Relaxed point defects in Rb2CdSnTe4 (I-42m)

Each is one defect in a periodic cell, named by the atoms that it adds and removes. Nearby atoms may have rearranged, and its site needn't be the most stable one. Unless it was free, the lattice is the bulk crystal's, which may come from another functional.

One Sn vacancy (Cd8Rb16Sn7Te32), relaxed in r2SCAN+rVV10:
63
Lattice="8.8081 -8.8081 7.396 17.6163 0 14.7919 -17.6163 17.6163 0" pbc="T T T"
Rb 4.291 -0.012 3.645
Rb 0.028 4.273 3.65
Rb -4.367 8.756 3.714
Rb -8.807 13.207 3.703
Te 5.857 -2.861 5.614
Te 2.87 2.823 5.638
Te -2.861 5.864 5.586
Te -5.879 11.683 5.582
Rb -4.33 8.767 7.345
Rb -8.795 13.199 7.345
Rb 4.435 -0.012 7.439
Rb 0.021 4.45 7.398
Sn 4.418 4.355 7.387
Cd 0.009 8.778 7.38
Sn -4.381 13.172 7.387
Cd -8.805 17.581 7.38
Te 10.487 -7.246 9.058
Te 5.936 2.846 9.165
Te 2.909 5.885 9.153
Te -2.873 11.653 9.165
Te -5.91 14.682 9.153
Te 7.309 -1.562 9.313
Te -1.523 7.275 9.313
Te 1.556 1.494 9.427
Cd 13.191 -4.472 11.085
Sn 8.815 -0.034 11.078
Rb 13.192 -0.028 11.099
Cd 4.446 4.398 11.085
Sn 0.007 8.775 11.078
Rb 0.026 13.148 11.11
Te 10.32 -1.557 12.844
Te 7.324 1.506 12.842
Te 1.531 7.27 12.844
Te -1.533 10.265 12.843
Te 14.716 -2.955 12.978
Te 11.643 2.924 13.011
Te 5.96 5.911 13.033
Te 2.918 11.641 12.982
Rb 13.202 -0.04 14.742
Rb 0.014 13.111 14.741
Rb 8.793 4.345 14.835
Sn 13.208 4.382 14.793
Rb 4.334 8.761 14.794
Cd 0.029 17.559 14.788
Cd 8.202 9.391 15.282
Te 16.029 -1.708 16.456
Te 14.757 2.833 16.494
Te 2.904 14.686 16.486
Te 11.699 5.891 16.568
Te 5.919 11.67 16.628
Te 19.123 -7.313 16.709
Te 10.344 1.471 16.709
Te 7.289 7.227 16.821
Te 17.33 0.261 18.206
Rb 17.603 -4.321 18.437
Rb 13.317 -0.054 18.442
Cd 21.991 -4.402 18.479
Cd 13.253 4.335 18.453
Sn 8.859 8.732 18.585
Te 7.298 10.292 20.245
Te 10.39 7.199 20.284
Te 15.95 1.643 20.457
Sn 13.257 4.332 22.15
